Relaxed surfaces of Y2Sn3In (Amm2)

Miller indices refer to the conventional cell with roughly a = 4.3 Å, b = 4.4 Å, c = 16.3 Å. A slab's termination, or an adsorbate's site, needn't be the most stable one. Unless it was free, the lattice is the bulk crystal's, which may come from another functional.

A (100) slab with InSn7Y beyond the crystal's formula (In3Sn13Y5), relaxed in r2SCAN+rVV10:
21
Lattice="4.4444 0 0 2.2222 8.0459 0 0 0 28.2362" pbc="T T F"
Sn 2.222 4.386 7.312
Sn 4.443 6.32 7.689
Sn 4.446 1.775 7.971
Sn 2.223 0.824 9.63
In 4.445 4.107 9.797
Y 2.221 6.537 9.932
Y 4.446 1.603 11.899
Sn 2.224 3.982 11.938
Sn 4.441 7.051 12.045
Sn 2.222 1.176 14.118
In 4.444 4.083 14.118
Y 2.221 6.51 14.118
Sn 4.441 7.051 16.191
Y 4.446 1.603 16.337
Sn 2.224 3.982 16.298
Y 2.221 6.537 18.305
In 4.445 4.107 18.439
Sn 2.223 0.824 18.606
Sn 4.446 1.775 20.265
Sn 4.443 6.32 20.547
Sn 2.222 4.386 20.924

A (100) slab with InSn beyond the crystal's formula (In6Sn16Y10), relaxed in r2SCAN+rVV10:
32
Lattice="8.3471 0 0 -2.3664 8.568 0 0 0 28.2362" pbc="T T F"
In 1.847 6.548 9.215
Sn 0.037 2.227 9.371
Sn 2.598 3.523 9.384
Sn -1.047 6.504 9.435
In 4.302 0.994 9.838
Y 4.645 8.011 9.845
Y 5.708 3.826 9.886
Y 1.628 0.364 11.782
Y 0.473 4.599 11.797
Sn 6.973 1.81 11.947
Sn 5.877 6.109 11.996
Sn 2.25 7.359 12.049
Sn 3.396 3.123 12.165
In 4.139 0.928 14.118
Sn 0.704 2.379 14.118
Y 5.865 3.793 14.118
In 2.912 5.322 14.118
Sn -0.399 6.72 14.118
Y 4.684 8.098 14.118
Sn 3.396 3.123 16.071
Sn 5.877 6.109 16.24
Sn 2.25 7.359 16.188
Sn 6.973 1.81 16.289
Y 0.473 4.599 16.439
Y 1.628 0.364 16.454
In 4.302 0.994 18.399
Y 5.708 3.826 18.35
Y 4.645 8.011 18.392
Sn -1.047 6.504 18.801
Sn 0.037 2.227 18.865
Sn 2.598 3.523 18.852
In 1.847 6.548 19.021

A (100) slab with In2 beyond the crystal's formula (In8Sn18Y12), relaxed in r2SCAN+rVV10:
38
Lattice="4.4444 0 0 0 16.0918 0 0 0 32.5483" pbc="T T F"
In 0 5.763 9.63
Sn 2.222 15.432 9.592
Y 0 1.57 9.746
Sn 2.222 3.867 9.754
Y 0 14.505 11.777
Y 2.222 6.53 11.924
Sn 0 8.967 11.888
Sn 2.222 0.998 11.952
In 0 3.999 12.141
In 2.222 12.187 12.059
Sn 0 11.646 13.896
Y 0 1.415 14.125
Sn 0 6.876 14.093
Sn 2.222 14.899 14.053
Sn 2.222 3.845 14.171
Y 2.222 9.366 14.184
Sn 2.222 0.913 16.274
In 0 3.959 16.274
Y 2.222 6.318 16.274
Sn 0 8.903 16.274
In 2.222 11.925 16.274
Y 0 14.344 16.274
Y 0 1.415 18.423
Sn 2.222 3.845 18.377
Y 2.222 9.366 18.364
Sn 0 6.876 18.455
Sn 2.222 14.899 18.496
Sn 0 11.646 18.652
In 0 3.999 20.408
In 2.222 12.187 20.489
Sn 2.222 0.998 20.596
Y 2.222 6.53 20.624
Sn 0 8.967 20.661
Y 0 14.505 20.771
Y 0 1.57 22.802
Sn 2.222 3.867 22.794
In 0 5.763 22.918
Sn 2.222 15.432 22.956

A (100) slab with In4Sn4Y beyond the crystal's formula (In6Sn10Y5), relaxed in r2SCAN+rVV10:
21
Lattice="4.4444 0 0 2.2222 8.0459 0 0 0 28.2362" pbc="T T F"
Sn 2.221 0.789 7.338
In 2.223 6.736 7.341
In 4.44 4.51 7.972
Y 4.445 1.472 9.645
Sn 4.445 7.112 9.757
Sn 2.221 3.766 9.997
Sn 2.225 1.086 11.923
Y 2.225 6.44 11.939
In 4.444 4.006 12.018
Y 4.445 1.44 14.118
Sn 2.218 3.884 14.118
Sn 4.446 6.888 14.118
In 4.444 4.006 16.218
Sn 2.225 1.086 16.313
Y 2.225 6.44 16.297
Sn 2.221 3.766 18.239
Sn 4.445 7.112 18.479
Y 4.445 1.472 18.591
In 4.44 4.51 20.264
Sn 2.221 0.789 20.899
In 2.223 6.736 20.895

A (100) slab with InSnY beyond the crystal's formula (In4Sn10Y7), relaxed in r2SCAN+rVV10:
21
Lattice="4.4444 0 0 2.2222 8.0459 0 0 0 28.2362" pbc="T T F"
Sn 2.222 1.075 7.583
In 4.444 4.624 7.627
Y 2.221 6.879 7.579
Sn 2.221 3.733 9.253
Sn 4.444 7.089 9.747
Y 4.445 1.577 9.921
Y 2.222 6.282 11.838
Sn 2.223 0.915 12.009
In 4.446 3.928 12.104
Y 4.445 1.29 14.118
Sn 2.223 3.792 14.118
Sn 4.445 6.757 14.118
In 4.446 3.928 16.132
Sn 2.223 0.915 16.227
Y 2.222 6.282 16.398
Y 4.445 1.577 18.315
Sn 4.444 7.089 18.489
Sn 2.221 3.733 18.984
In 4.444 4.624 20.609
Sn 2.222 1.075 20.653
Y 2.221 6.879 20.658

A (100) slab with Sn6Y3 beyond the crystal's formula (In2Sn12Y7), relaxed in r2SCAN+rVV10:
21
Lattice="4.4444 0 0 2.2222 8.0459 0 0 0 28.2362" pbc="T T F"
Sn 2.222 0.766 7.496
Y 2.222 6.549 7.599
Sn 4.444 4.153 7.716
Y 4.444 1.546 9.727
Sn 2.222 3.988 9.711
Sn 4.444 7.001 9.802
Sn 2.222 1.12 11.931
In 4.444 4.082 11.993
Y 2.222 6.521 11.976
Y 4.444 1.547 14.118
Sn 2.222 4.006 14.118
Sn 4.444 7.073 14.118
In 4.444 4.082 16.243
Sn 2.222 1.12 16.306
Y 2.222 6.521 16.26
Sn 4.444 7.001 18.434
Y 4.444 1.546 18.509
Sn 2.222 3.988 18.525
Sn 4.444 4.153 20.521
Y 2.222 6.549 20.637
Sn 2.222 0.766 20.74

A (100) slab with In2Y beyond the crystal's formula (In5Sn9Y7), relaxed in r2SCAN+rVV10:
21
Lattice="4.4444 0 0 2.2222 8.0459 0 0 0 28.2362" pbc="T T F"
Y 4.444 1.171 7.572
Sn 4.445 6.957 7.647
In 2.222 3.443 7.822
In 4.444 4.299 9.453
Sn 2.222 0.979 9.75
Y 2.223 6.524 9.929
Y 4.445 1.747 11.858
Sn 2.22 4.108 12
Sn 4.445 7.152 12.033
Sn 2.223 1.262 14.118
In 4.442 4.199 14.118
Y 2.223 6.666 14.118
Sn 2.22 4.108 16.236
Sn 4.445 7.152 16.203
Y 4.445 1.747 16.379
Y 2.223 6.524 18.308
Sn 2.222 0.979 18.486
In 4.444 4.299 18.783
In 2.222 3.443 20.414
Sn 4.445 6.957 20.589
Y 4.444 1.171 20.664
